Relaxed point defects in P4S3 (Pnma)

Each is one defect in a periodic cell, named by the atoms that it adds and removes. Nearby atoms may have rearranged, and its site needn't be the most stable one. Unless it was free, the lattice is the bulk crystal's, which may come from another functional.

One interstitial H atom (HP32S24, charge +1), relaxed in r2SCAN+rVV10:
57
Lattice="0 -9.5666 0 -10.4354 0 0 0 0 -13.736" pbc="T T T"
P -10.217 -7.161 -13.62
S -8.891 -8.772 -13.316
S -8.879 -5.561 -13.323
S -6.965 -2.386 -13.301
P -4.86 -2.378 -13.305
S -4.511 -3.994 -11.992
S -4.521 -0.767 -11.982
S -0.768 -7.162 -11.764
P -7.994 -8.29 -11.488
P -7.992 -6.048 -11.493
P -7.428 -2.39 -11.255
P -9.606 -7.165 -10.413
P -5.709 -3.505 -10.347
P -5.715 -1.274 -10.341
P -4.391 -7.162 -10.162
P -0.511 -3.512 -10.238
P -0.51 -1.282 -10.243
P -2.222 -2.393 -9.323
P -2.781 -8.299 -9.099
P -2.773 -6.051 -9.084
S -5.967 -7.164 -8.789
S -9.74 -4.006 -8.598
S -9.742 -0.782 -8.604
S -3.651 -8.787 -7.26
P -10.077 -2.393 -7.28
S -1.746 -2.393 -7.277
S -3.637 -5.578 -7.239
P -4.981 -7.178 -6.93
P -5.412 -2.408 -6.78
S -6.759 -4.01 -6.483
S -6.758 -0.808 -6.467
S -8.669 -7.228 -6.384
P -0.353 -7.19 -6.434
S -0.772 -8.847 -5.138
S -0.712 -5.574 -5.097
S -4.455 -2.417 -4.899
P -7.645 -3.538 -4.656
P -7.646 -1.297 -4.645
P -8.182 -7.162 -4.353
P -9.995 -8.171 -3.642
P -9.931 -5.986 -3.452
P -6.046 -2.422 -3.548
P -4.724 -8.301 -3.394
P -4.736 -6.064 -3.392
P -0.869 -2.412 -3.345
H -10.006 -9.063 -2.542
P -3.03 -7.175 -2.464
P -2.449 -3.517 -2.193
P -2.472 -1.285 -2.233
S -9.685 -2.359 -2.015
S -5.921 -8.806 -1.757
S -5.944 -5.58 -1.754
P -5.6 -7.191 -0.425
S -3.496 -7.175 -0.424
S -1.512 -3.963 -0.383
S -1.534 -0.751 -0.444
P -0.184 -2.346 -0.114

One interstitial H atom (HP32S24, charge -1), loosely relaxed in r2SCAN+rVV10:
57
Lattice="0 -9.5666 0 -10.4354 0 0 0 0 -13.736" pbc="T T T"
P -10.046 -7.243 -13.521
S -8.714 -5.629 -13.28
S -6.883 -2.45 -13.333
P -4.785 -2.406 -13.288
S -8.702 -8.834 -13.203
S -4.43 -4.007 -11.965
S -4.496 -0.777 -11.981
H -3.148 -7.177 -11.599
S -0.503 -7.198 -11.617
P -7.732 -6.069 -11.465
P -7.725 -8.3 -11.407
P -7.378 -2.446 -11.29
P -4.201 -7.158 -10.632
P -9.313 -7.162 -10.295
P -5.666 -3.523 -10.339
P -5.71 -1.293 -10.349
P -0.52 -1.292 -10.279
P -0.541 -3.525 -10.234
P -2.819 -8.303 -9.305
P -2.77 -6.081 -9.296
P -2.224 -2.373 -9.323
S -6.572 -7.084 -8.695
S -9.722 -0.769 -8.672
S -9.751 -4.002 -8.607
S -3.874 -8.773 -7.564
S -3.795 -5.585 -7.546
P -10.065 -2.357 -7.32
S -1.73 -2.336 -7.287
P -5.266 -7.148 -7.174
P -5.41 -2.386 -6.754
S -6.761 -3.988 -6.498
P -0.41 -7.211 -6.449
S -6.734 -0.775 -6.417
S -8.748 -7.191 -6.26
S -0.842 -8.826 -5.153
S -0.872 -5.601 -5.159
S -4.458 -2.445 -4.865
P -7.671 -3.541 -4.677
P -7.651 -1.296 -4.619
P -8.462 -7.19 -4.194
P -4.815 -8.334 -3.492
P -4.829 -6.103 -3.476
P -6.069 -2.461 -3.537
P -10.226 -8.318 -3.418
P -10.245 -6.088 -3.424
P -0.798 -2.431 -3.26
P -3.059 -7.215 -2.681
P -2.38 -3.543 -2.127
P -2.363 -1.304 -2.12
S -9.606 -2.454 -1.948
S -5.886 -8.84 -1.768
S -5.906 -5.624 -1.747
S -3.374 -7.224 -0.613
P -5.479 -7.237 -0.453
S -1.443 -4.052 -0.33
S -1.417 -0.84 -0.315
P -0.088 -2.458 -0.05

One interstitial H atom (HP32S24, atomic moments summing to 0.6 μB), relaxed in r2SCAN+rVV10:
57
Lattice="0 -9.5666 0 -10.4354 0 0 0 0 -13.736" pbc="T T T"
P -10.132 -7.227 -13.61
S -8.788 -5.616 -13.369
S -8.79 -8.828 -13.303
S -6.895 -2.434 -13.309
P -4.793 -2.396 -13.281
S -4.496 -0.777 -11.955
S -4.44 -3.995 -11.947
S -0.6 -7.184 -11.709
P -7.838 -6.067 -11.564
P -7.842 -8.306 -11.515
H -3.526 -7.182 -11.545
P -7.391 -2.435 -11.269
P -9.41 -7.159 -10.394
P -4.309 -7.165 -10.338
P -5.675 -3.517 -10.323
P -5.713 -1.289 -10.329
P -0.507 -1.289 -10.282
P -0.517 -3.517 -10.245
P -2.219 -2.379 -9.338
P -2.779 -8.307 -9.209
P -2.747 -6.063 -9.212
S -6.242 -7.133 -8.712
S -9.735 -0.767 -8.657
S -9.748 -3.996 -8.604
S -3.722 -8.78 -7.405
S -3.676 -5.558 -7.41
P -10.076 -2.36 -7.308
S -1.744 -2.351 -7.296
P -5.057 -7.151 -7.07
P -5.416 -2.395 -6.747
P -0.409 -7.214 -6.461
S -6.764 -3.999 -6.49
S -8.743 -7.197 -6.368
S -6.749 -0.79 -6.427
S -0.781 -8.831 -5.151
S -0.808 -5.605 -5.152
S -4.468 -2.44 -4.862
P -7.677 -3.547 -4.668
P -7.666 -1.305 -4.623
P -8.359 -7.195 -4.31
P -10.093 -8.325 -3.462
P -4.761 -8.332 -3.471
P -10.113 -6.094 -3.463
P -4.766 -6.1 -3.456
P -6.08 -2.456 -3.533
P -0.804 -2.431 -3.279
P -3.019 -7.22 -2.62
P -2.401 -3.545 -2.168
P -2.382 -1.304 -2.159
S -9.627 -2.451 -1.947
S -5.893 -8.844 -1.789
S -5.9 -5.617 -1.766
S -3.406 -7.232 -0.559
P -5.51 -7.238 -0.474
S -1.487 -4.047 -0.358
S -1.462 -0.839 -0.341
P -0.132 -2.454 -0.062

One interstitial Mg atom (MgP32S24, charge +2), relaxed in r2SCAN+rVV10:
57
Lattice="0 -9.5666 0 -10.4354 0 0 0 0 -13.736" pbc="T T T"
S -8.784 -5.608 -13.478
S -6.916 -2.363 -13.371
P -4.83 -2.228 -13.402
S -8.814 -8.818 -13.261
S -4.687 -0.542 -12.062
S -0.74 -7.064 -11.97
S -4.327 -3.733 -12.032
Mg -2.256 -9.201 -11.941
P -8.024 -5.982 -11.563
P -8.023 -8.212 -11.423
P -7.377 -2.385 -11.317
P -9.674 -7.036 -10.476
P -5.598 -3.368 -10.399
P -0.646 -3.435 -10.269
P -5.776 -1.152 -10.345
P -0.823 -1.216 -10.25
P -4.697 -6.749 -10.249
P -3.039 -8.056 -9.525
P -2.933 -5.859 -9.199
P -2.354 -2.462 -9.195
S -9.678 -3.758 -8.755
S -9.978 -0.527 -8.766
S -6.118 -6.977 -8.748
S -3.693 -8.87 -7.731
P -10.05 -2.166 -7.409
S -3.592 -5.676 -7.231
S -1.703 -2.366 -7.217
P -4.935 -7.295 -7.025
P -5.381 -2.496 -6.783
S -8.72 -7.213 -6.493
P -0.391 -7.166 -6.471
S -6.784 -4.051 -6.52
S -6.663 -0.844 -6.497
S -0.739 -8.795 -5.163
S -0.676 -5.577 -5.104
S -4.458 -2.545 -4.884
P -7.704 -3.544 -4.713
P -7.615 -1.3 -4.688
P -8.211 -7.256 -4.458
P -6.084 -2.496 -3.57
P -9.927 -8.355 -3.538
P -9.892 -6.126 -3.499
P -4.5 -8.353 -3.323
P -4.413 -6.13 -3.268
P -0.813 -2.412 -3.28
P -2.8 -7.338 -2.274
P -2.413 -3.516 -2.172
P -2.386 -1.284 -2.144
S -9.61 -2.487 -1.97
S -5.832 -8.849 -1.783
S -5.701 -5.616 -1.691
P -5.569 -7.274 -0.409
S -1.499 -4.059 -0.372
S -1.347 -0.854 -0.349
S -3.438 -7.339 -0.245
P -10.073 -7.226 -0.079
P -0.056 -2.554 -0.073

One interstitial Mg atom (MgP32S24), loosely relaxed in r2SCAN+rVV10:
57
Lattice="0 -9.5666 0 -10.4354 0 0 0 0 -13.736" pbc="T T T"
P -10.411 -6.931 -13.574
S -6.929 -2.265 -13.318
P -4.824 -2.315 -13.337
S -9.276 -8.719 -13.052
S -8.989 -5.489 -12.969
S -1.643 -6.89 -12.309
S -4.506 -3.974 -12.071
S -4.442 -0.759 -11.951
P -7.923 -8.315 -11.361
P -7.38 -2.337 -11.275
P -8.048 -6.139 -11.161
Mg -0.553 -8.554 -11.101
P -5.693 -3.522 -10.409
P -0.563 -3.588 -10.262
P -5.652 -1.289 -10.328
P -4.423 -7.055 -10.216
P -0.448 -1.381 -10.06
P -9.15 -7.401 -9.788
P -2.685 -8.173 -9.361
P -2.747 -5.953 -9.196
P -2.215 -2.459 -9.247
S -5.847 -7.254 -8.705
S -9.762 -4.166 -8.677
S -9.657 -0.961 -8.442
S -3.335 -8.892 -7.518
S -3.471 -5.673 -7.255
P -10.056 -2.648 -7.235
S -1.721 -2.566 -7.218
P -4.686 -7.36 -6.956
P -5.382 -2.452 -6.845
S -6.727 -4.045 -6.554
S -6.69 -0.825 -6.565
P -10.429 -7.217 -6.429
S -8.388 -7.2 -5.884
S -0.621 -8.824 -5.216
S -0.636 -5.591 -5.248
S -4.441 -2.446 -4.961
P -7.645 -3.54 -4.74
P -7.628 -1.295 -4.75
P -8.479 -7.181 -3.782
P -5.369 -8.339 -3.554
P -5.367 -6.102 -3.608
P -6.055 -2.427 -3.629
P -3.444 -7.22 -3.515
P -0.815 -2.395 -3.419
P -10.342 -8.302 -3.324
P -10.351 -6.058 -3.346
P -2.437 -3.509 -2.352
P -2.448 -1.26 -2.389
S -9.679 -2.377 -2.038
S -5.734 -5.565 -1.622
S -5.735 -8.766 -1.54
S -2.952 -7.166 -1.5
S -1.583 -0.747 -0.556
P -4.841 -7.14 -0.532
S -1.584 -3.952 -0.497
P -0.262 -2.347 -0.189

One interstitial Mg atom (MgP32S24, charge -2), loosely relaxed in r2SCAN+rVV10:
57
Lattice="0 -9.5666 0 -10.4354 0 0 0 0 -13.736" pbc="T T T"
P -10.123 -6.993 -13.656
P -5.185 -2.457 -13.594
S -8.863 -8.652 -13.22
Mg -7.581 -4.166 -12.305
S -4.605 -0.907 -12.255
S -4.907 -4.163 -12.244
S -0.708 -6.882 -11.79
P -8.045 -8.275 -11.275
P -7.827 -6.206 -10.726
P -0.155 -3.468 -10.41
P -5.46 -1.321 -10.335
P -0.187 -1.236 -10.342
P -9.673 -7.167 -10.242
P -5.334 -3.516 -10.179
P -7.238 -2.518 -10.221
P -4.576 -7.144 -10.03
P -2.04 -2.394 -9.892
P -2.828 -8.293 -9.248
P -2.821 -6.05 -9.183
S -9.832 -4.036 -8.546
S -9.855 -0.772 -8.453
S -5.938 -7.158 -8.435
S -2.049 -2.46 -7.795
S -3.423 -8.858 -7.313
P -10.43 -2.441 -7.314
S -3.438 -5.619 -7.225
P -5.521 -2.416 -6.898
P -4.673 -7.256 -6.769
S -6.793 -0.787 -6.476
P -0.334 -7.288 -6.417
S -8.668 -7.197 -6.373
S -6.84 -4.003 -6.45
S -0.738 -5.643 -5.148
S -4.413 -2.424 -5.097
S -0.613 -8.847 -5.009
P -7.573 -3.488 -4.566
P -7.534 -1.248 -4.58
P -8.226 -7.095 -4.327
P -5.875 -2.392 -3.597
P -9.987 -6.004 -3.467
P -4.683 -8.287 -3.369
P -9.897 -8.232 -3.371
P -1.142 -2.411 -3.382
P -4.667 -6.067 -3.346
P -2.981 -7.198 -2.408
S -9.866 -2.469 -2.206
P -2.571 -1.17 -2.168
P -2.719 -3.381 -2.119
S -5.921 -8.799 -1.772
S -5.913 -5.588 -1.756
S -1.459 -0.715 -0.458
P -5.614 -7.207 -0.418
S -3.504 -7.21 -0.382
S -1.696 -3.913 -0.387
S -8.895 -5.358 -0.23
P -0.217 -2.408 -0.242
S -7.208 -2.316 -0.144

One interstitial Mg atom (MgP32S24, charge -1, atomic moments summing to 0.5 μB), loosely relaxed in r2SCAN+rVV10:
57
Lattice="0 -9.5666 0 -10.4354 0 0 0 0 -13.736" pbc="T T T"
P -10.256 -6.941 -13.585
S -9.055 -8.64 -13.454
P -5.238 -2.239 -13.525
S -8.669 -5.449 -13.356
S -5.049 -4.001 -12.251
S -4.555 -0.773 -12.142
Mg -7.683 -3.516 -12.02
S -0.815 -6.915 -11.754
P -8.075 -8.35 -11.498
P -7.901 -6.208 -11.336
P -9.534 -7.193 -10.353
P -10.251 -3.463 -10.435
P -10.424 -1.231 -10.411
P -4.406 -7.18 -10.154
P -1.826 -2.496 -10.247
P -5.187 -1.266 -10.178
P -5.204 -3.468 -10.136
P -7.045 -2.318 -9.874
P -2.766 -8.319 -9.147
P -2.776 -6.073 -9.096
S -5.956 -7.223 -8.745
S -9.752 -3.992 -8.484
S -9.956 -0.747 -8.436
S -2.145 -2.541 -8.176
P -0.197 -2.431 -7.37
S -3.588 -8.848 -7.292
S -3.621 -5.634 -7.227
P -4.917 -7.258 -6.917
P -5.532 -2.448 -6.796
P -0.37 -7.26 -6.432
S -8.703 -7.247 -6.435
S -6.829 -4.058 -6.362
S -6.84 -0.845 -6.373
S -0.684 -8.862 -5.084
S -0.699 -5.645 -5.114
S -4.424 -2.441 -4.994
P -7.572 -3.563 -4.479
P -7.572 -1.325 -4.48
P -8.217 -7.231 -4.396
P -9.91 -8.352 -3.457
P -9.926 -6.121 -3.472
P -5.895 -2.443 -3.499
P -4.657 -8.291 -3.436
P -4.725 -6.068 -3.391
P -1.039 -2.565 -3.302
P -2.998 -7.148 -2.465
P -2.568 -1.32 -2.233
P -2.649 -3.539 -2.076
S -9.83 -2.538 -2.026
S -5.871 -8.855 -1.836
S -5.975 -5.65 -1.77
P -5.605 -7.273 -0.465
S -1.584 -0.733 -0.494
S -3.501 -7.199 -0.433
S -1.703 -3.924 -0.253
P -0.302 -2.362 -0.133
S -7.274 -1.952 -0.014

One interstitial Mg atom (MgP32S24, charge +1, atomic moments summing to 0.4 μB), loosely relaxed in r2SCAN+rVV10:
57
Lattice="0 -9.5666 0 -10.4354 0 0 0 0 -13.736" pbc="T T T"
P -10.199 -7.182 -13.61
P -5.45 -2.401 -13.491
S -8.851 -8.774 -13.311
S -8.856 -5.581 -13.333
S -7.413 -2.38 -12.81
Mg -2.684 -2.395 -12.363
S -4.677 -3.995 -12.278
S -4.664 -0.785 -12.317
S -0.698 -7.168 -11.718
P -7.93 -8.282 -11.5
P -7.933 -6.039 -11.514
P -7.201 -2.346 -10.693
P -9.519 -7.158 -10.387
P -0.048 -3.501 -10.358
P -0.066 -1.255 -10.36
P -5.343 -3.475 -10.294
P -5.323 -1.249 -10.317
P -4.397 -7.144 -10.198
P -1.896 -2.391 -9.877
P -2.804 -8.283 -9.103
P -2.785 -6.038 -9.095
S -5.995 -7.134 -8.849
S -9.73 -3.994 -8.465
S -9.757 -0.744 -8.468
S -2.006 -2.389 -7.756
S -3.717 -8.765 -7.287
S -3.691 -5.558 -7.275
P -10.383 -2.374 -7.282
P -5.039 -7.152 -6.966
P -5.506 -2.386 -6.776
S -6.827 -3.999 -6.476
S -8.719 -7.18 -6.409
P -0.388 -7.186 -6.418
S -6.831 -0.783 -6.439
S -0.731 -8.806 -5.104
S -0.739 -5.573 -5.099
S -4.507 -2.407 -4.91
P -7.717 -3.538 -4.646
P -7.718 -1.292 -4.619
P -8.252 -7.185 -4.365
P -6.099 -2.427 -3.56
P -9.969 -8.305 -3.464
P -9.974 -6.074 -3.461
P -4.662 -8.3 -3.418
P -4.689 -6.068 -3.404
P -0.853 -2.416 -3.25
P -2.971 -7.171 -2.478
P -2.438 -3.497 -2.171
P -2.405 -1.288 -2.172
S -9.58 -2.438 -1.946
S -5.879 -8.814 -1.792
S -5.917 -5.6 -1.77
P -5.567 -7.211 -0.454
S -3.459 -7.187 -0.437
S -1.498 -3.99 -0.251
S -1.455 -0.83 -0.248
P -0.049 -2.429 -0.065

One interstitial Li atom (LiP32S24, charge +1), relaxed in r2SCAN+rVV10:
57
Lattice="0 -9.5666 0 -10.4354 0 0 0 0 -13.736" pbc="T T T"
P -10.176 -7.17 -13.716
S -8.868 -8.775 -13.331
S -8.873 -5.564 -13.336
S -6.964 -2.349 -13.292
P -4.87 -2.298 -13.346
S -4.442 -3.878 -12.022
S -4.617 -0.656 -12.006
S -0.779 -7.144 -11.854
Li -2.154 -9.389 -11.79
P -8.029 -8.284 -11.481
P -8.04 -6.048 -11.48
P -7.406 -2.389 -11.238
P -9.664 -7.176 -10.426
P -5.648 -3.453 -10.364
P -5.733 -1.225 -10.313
P -4.49 -7.002 -10.187
P -0.5 -3.543 -10.235
P -0.57 -1.324 -10.223
P -2.231 -2.497 -9.28
P -2.87 -8.23 -9.237
P -2.818 -6.009 -9.08
S -6.026 -7.105 -8.783
S -9.669 -3.964 -8.63
S -9.808 -0.736 -8.629
S -3.687 -8.866 -7.434
S -1.718 -2.452 -7.254
P -10.051 -2.367 -7.297
S -3.633 -5.663 -7.194
P -4.986 -7.264 -6.953
P -5.387 -2.45 -6.778
S -8.693 -7.199 -6.459
P -0.362 -7.171 -6.456
S -6.735 -4.043 -6.466
S -6.725 -0.84 -6.503
S -0.714 -8.788 -5.14
S -0.671 -5.564 -5.117
S -4.441 -2.426 -4.892
P -7.646 -3.536 -4.656
P -7.638 -1.293 -4.678
P -8.209 -7.221 -4.419
P -6.05 -2.408 -3.56
P -9.932 -8.318 -3.505
P -9.902 -6.089 -3.492
P -4.684 -8.294 -3.372
P -4.688 -6.066 -3.365
P -0.869 -2.402 -3.309
P -2.982 -7.183 -2.435
P -2.455 -3.505 -2.176
P -2.442 -1.266 -2.182
S -9.667 -2.435 -2.003
S -5.908 -8.804 -1.753
S -5.914 -5.576 -1.738
P -5.603 -7.193 -0.423
S -3.491 -7.181 -0.393
S -1.526 -4.001 -0.37
S -1.432 -0.799 -0.397
P -0.125 -2.448 -0.106

One interstitial Li atom (LiP32S24, charge -1), loosely relaxed in r2SCAN+rVV10:
57
Lattice="0 -9.5666 0 -10.4354 0 0 0 0 -13.736" pbc="T T T"
P -10.169 -7.328 -13.695
S -8.788 -5.766 -13.362
S -8.908 -8.972 -13.337
P -5.006 -1.826 -13.347
S -7.06 -2.409 -13.212
S -4.766 -0.07 -12.328
S -4.197 -3.403 -12.081
S -0.776 -7.245 -11.861
P -8.057 -8.525 -11.477
P -7.946 -6.291 -11.521
P -7.471 -2.885 -11.144
Li -4.073 -1.382 -10.605
P -9.647 -7.293 -10.47
P -5.589 -3.73 -10.408
P -4.384 -7.014 -10.228
P -0.412 -3.526 -10.192
P -0.286 -1.305 -10.192
P -6.325 -1.851 -9.657
P -2.072 -2.325 -9.31
P -2.8 -8.224 -9.201
P -2.804 -5.977 -9.067
S -5.98 -7.142 -8.877
S -9.765 -4.077 -8.5
S -9.607 -0.844 -8.492
S -3.675 -8.802 -7.388
S -1.728 -2.33 -7.259
S -3.677 -5.602 -7.208
P -10.055 -2.438 -7.188
P -5.023 -7.222 -7.008
P -5.449 -2.388 -6.786
S -8.688 -7.171 -6.489
P -0.356 -7.169 -6.501
S -6.788 -3.985 -6.423
S -6.762 -0.78 -6.352
S -0.686 -8.79 -5.188
S -0.684 -5.558 -5.167
S -4.435 -2.421 -4.888
P -7.602 -3.532 -4.557
P -7.59 -1.298 -4.519
P -8.22 -7.183 -4.446
P -4.745 -6.047 -3.578
P -9.932 -8.297 -3.541
P -4.798 -8.282 -3.54
P -9.924 -6.068 -3.53
P -5.968 -2.438 -3.48
P -0.904 -2.318 -3.237
P -3.028 -7.199 -2.727
P -2.438 -3.59 -2.199
S -9.692 -2.362 -1.952
P -2.531 -1.369 -2.009
S -5.95 -8.719 -1.862
S -5.835 -5.518 -1.876
S -3.377 -7.174 -0.678
P -5.488 -7.125 -0.541
S -1.439 -4.178 -0.461
S -1.584 -0.994 -0.179
P -0.17 -2.552 -0.055

One interstitial Li atom (LiP32S24, atomic moments summing to 0.5 μB), loosely relaxed in r2SCAN+rVV10:
57
Lattice="0 -9.5666 0 -10.4354 0 0 0 0 -13.736" pbc="T T T"
P -10.227 -7.352 -13.659
S -8.892 -5.738 -13.425
P -5.21 -2.176 -13.409
S -8.899 -8.932 -13.237
S -7.241 -2.582 -13.163
S -4.293 -3.682 -12.213
S -4.96 -0.459 -12.173
S -0.811 -7.232 -11.812
Li -2.911 -1.61 -11.754
P -8.036 -6.111 -11.551
P -8.061 -8.349 -11.411
P -7.369 -2.635 -10.922
P -9.674 -7.154 -10.429
P -5.475 -3.411 -10.279
P -4.44 -7.03 -10.212
P -0.284 -1.399 -10.239
P -5.869 -1.294 -10.19
P -0.234 -3.617 -10.116
P -2.042 -2.541 -9.408
P -2.885 -8.309 -9.205
P -2.776 -6.065 -9.082
S -6.013 -7.042 -8.835
S -9.737 -0.742 -8.525
S -9.629 -3.981 -8.35
S -3.752 -8.831 -7.38
S -1.8 -2.377 -7.344
S -3.624 -5.641 -7.221
P -10.128 -2.307 -7.163
P -5.029 -7.2 -6.977
P -5.422 -2.434 -6.772
S -8.722 -7.19 -6.46
S -6.786 -0.847 -6.476
P -0.391 -7.109 -6.444
S -6.717 -4.052 -6.393
S -0.765 -8.732 -5.149
S -0.657 -5.51 -5.076
S -4.435 -2.365 -4.895
P -7.599 -3.535 -4.574
P -7.636 -1.298 -4.625
P -8.231 -7.232 -4.425
P -9.964 -8.309 -3.512
P -9.89 -6.083 -3.466
P -6.009 -2.361 -3.523
P -4.799 -8.289 -3.418
P -4.698 -6.065 -3.44
P -0.971 -2.257 -3.224
P -3.046 -7.251 -2.503
P -2.498 -3.537 -2.201
S -9.735 -2.339 -1.962
P -2.572 -1.317 -1.958
S -6.042 -8.71 -1.788
S -5.871 -5.506 -1.798
S -3.515 -7.225 -0.463
P -5.623 -7.118 -0.462
S -1.48 -4.196 -0.499
P -0.166 -2.622 -0.066
S -1.569 -1.022 -0.121

One interstitial Co atom (CoP32S24, charge +3), relaxed in r2SCAN+rVV10:
57
Lattice="0 -9.5666 0 -10.4354 0 0 0 0 -13.736" pbc="T T T"
S -6.878 -2.088 -13.71
P -0.307 -1.619 -13.597
S -1.473 -3.355 -13.318
P -4.955 -2.695 -13.138
S -9.202 -5.688 -13.044
P -6.966 -8.116 -12.674
Co -9.552 -0.458 -12.024
S -4.417 -1.106 -11.853
S -0.494 -8.177 -11.809
P -7.673 -1.656 -11.833
S -5.493 -4.162 -11.701
P -7.962 -6.529 -11.545
P -9.235 -8.176 -10.583
P -6.003 -1.042 -10.498
P -6.792 -3.167 -10.399
P -4.581 -7.28 -10.278
P -0.34 -3.784 -10.204
P -10.288 -1.622 -10.246
P -2.839 -6.153 -9.458
P -1.883 -2.243 -9.549
P -2.946 -8.385 -9.221
S -6.071 -7.039 -8.834
S -9.141 -1.219 -8.548
S -9.858 -4.388 -8.45
S -3.56 -5.436 -7.635
S -1.587 -2.163 -7.493
S -3.719 -8.638 -7.304
P -9.967 -2.645 -7.224
P -4.937 -6.933 -7.048
P -5.423 -2.234 -6.77
S -6.73 -3.866 -6.475
S -8.857 -7.199 -6.437
P -0.527 -7.259 -6.328
S -6.736 -0.649 -6.279
S -0.853 -5.586 -5.061
S -4.329 -2.326 -4.964
S -0.758 -8.814 -4.905
P -7.525 -3.488 -4.578
P -7.545 -1.252 -4.451
P -8.282 -7.085 -4.433
P -9.969 -5.966 -3.479
P -5.855 -2.418 -3.536
P -9.905 -8.204 -3.379
P -4.472 -7.989 -3.368
P -4.838 -5.761 -3.197
P -0.847 -2.643 -2.887
P -2.574 -1.369 -2.177
P -3.096 -6.712 -2.109
S -5.793 -8.827 -1.969
S -6.336 -5.557 -1.714
S -9.712 -2.1 -1.632
P -2.369 -3.496 -1.471
P -5.789 -7.234 -0.64
S -1.78 -0.302 -0.573
S -8.638 -8.853 -0.062
S -3.8 -6.952 -0.125
P -10.245 -7.319 -0.005

One interstitial Co atom (CoP32S24, charge +1, atomic moments summing to 1.8 μB), loosely relaxed in r2SCAN+rVV10:
57
Lattice="0 -9.5666 0 -10.4354 0 0 0 0 -13.736" pbc="T T T"
P -10.207 -7.127 -13.605
S -9.046 -8.882 -13.473
S -8.654 -5.692 -13.531
S -6.997 -2.281 -13.312
P -4.923 -1.991 -13.35
S -4.311 -3.591 -12.128
Co -5.796 -7.713 -12.003
P -7.59 -6.242 -11.815
S -4.775 -0.446 -11.845
P -7.948 -8.595 -11.722
S -0.442 -6.972 -11.602
P -7.447 -2.511 -11.272
P -9.135 -7.156 -10.484
P -5.576 -3.44 -10.459
P -0.724 -3.391 -10.26
P -0.507 -1.169 -10.268
P -5.898 -1.257 -10.247
P -4.785 -7.252 -9.991
P -3.031 -6.002 -9.371
P -2.293 -2.109 -9.302
P -3.009 -8.249 -9.085
S -9.666 -0.785 -8.655
S -9.974 -3.991 -8.647
S -6.206 -7.072 -8.497
S -3.682 -5.308 -7.52
P -10.116 -2.355 -7.31
S -1.775 -2.146 -7.273
S -3.662 -8.505 -7.119
P -4.945 -6.855 -6.815
P -5.458 -2.235 -6.769
S -6.828 -3.835 -6.623
P -0.296 -7.259 -6.435
S -8.642 -7.071 -6.278
S -6.768 -0.652 -6.301
S -0.861 -5.676 -5.158
S -0.579 -8.898 -5.128
S -4.486 -2.458 -4.912
P -7.714 -3.531 -4.753
P -7.661 -1.299 -4.526
P -8.309 -7.03 -4.211
P -6.078 -2.569 -3.563
P -4.804 -8.331 -3.473
P -9.976 -8.296 -3.419
P -10.175 -6.07 -3.435
P -4.689 -6.1 -3.284
P -0.827 -2.474 -3.299
P -2.964 -7.372 -2.608
P -2.417 -3.635 -2.227
P -2.432 -1.392 -2.175
S -9.664 -2.506 -1.95
S -5.919 -8.932 -1.809
S -5.743 -5.685 -1.527
S -3.27 -7.518 -0.537
P -5.36 -7.441 -0.438
S -1.524 -4.149 -0.406
S -1.537 -0.955 -0.336
P -0.185 -2.552 -0.074

One interstitial Co atom (CoP32S24, charge -1), loosely relaxed in r2SCAN+rVV10:
57
Lattice="0 -9.5666 0 -10.4354 0 0 0 0 -13.736" pbc="T T T"
S -8.97 -8.724 -13.582
P -10.245 -7.057 -13.641
S -8.875 -5.477 -13.444
P -4.783 -2.36 -13.299
S -6.889 -2.297 -13.301
S -4.477 -3.976 -11.994
S -4.379 -0.783 -11.964
Co -6.141 -7.281 -11.927
P -7.837 -8.5 -11.783
P -7.727 -5.912 -11.687
S -0.557 -7.118 -11.637
P -7.357 -2.266 -11.258
P -9.201 -7.197 -10.588
P -5.707 -3.485 -10.371
P -0.528 -3.458 -10.282
P -5.609 -1.252 -10.335
P -0.555 -1.221 -10.256
P -5.002 -7.191 -10.159
P -3.171 -8.286 -9.417
P -3.194 -6.036 -9.432
P -2.227 -2.368 -9.317
S -9.722 -3.961 -8.674
S -9.76 -0.731 -8.636
S -6.217 -7.182 -8.429
S -3.604 -8.753 -7.425
S -3.62 -5.56 -7.441
P -10.051 -2.365 -7.33
S -1.717 -2.388 -7.284
P -4.873 -7.16 -6.829
P -5.414 -2.432 -6.726
P -0.258 -7.23 -6.429
S -6.779 -4.017 -6.443
S -6.721 -0.807 -6.408
S -8.604 -7.236 -6.132
S -0.738 -5.602 -5.174
S -0.752 -8.822 -5.13
S -4.464 -2.474 -4.844
P -7.681 -3.539 -4.623
P -7.64 -1.293 -4.597
P -8.378 -7.211 -4.051
P -6.068 -2.459 -3.504
P -10.201 -8.305 -3.361
P -10.19 -6.075 -3.39
P -0.87 -2.446 -3.308
P -4.845 -8.321 -3.229
P -4.912 -6.084 -3.215
P -3.05 -7.153 -2.549
P -2.458 -1.303 -2.218
P -2.443 -3.541 -2.147
S -9.684 -2.398 -1.993
S -5.785 -8.852 -1.454
S -5.882 -5.623 -1.437
S -3.245 -7.162 -0.469
S -1.527 -0.757 -0.435
S -1.507 -3.958 -0.33
P -5.343 -7.228 -0.123
P -0.172 -2.339 -0.098
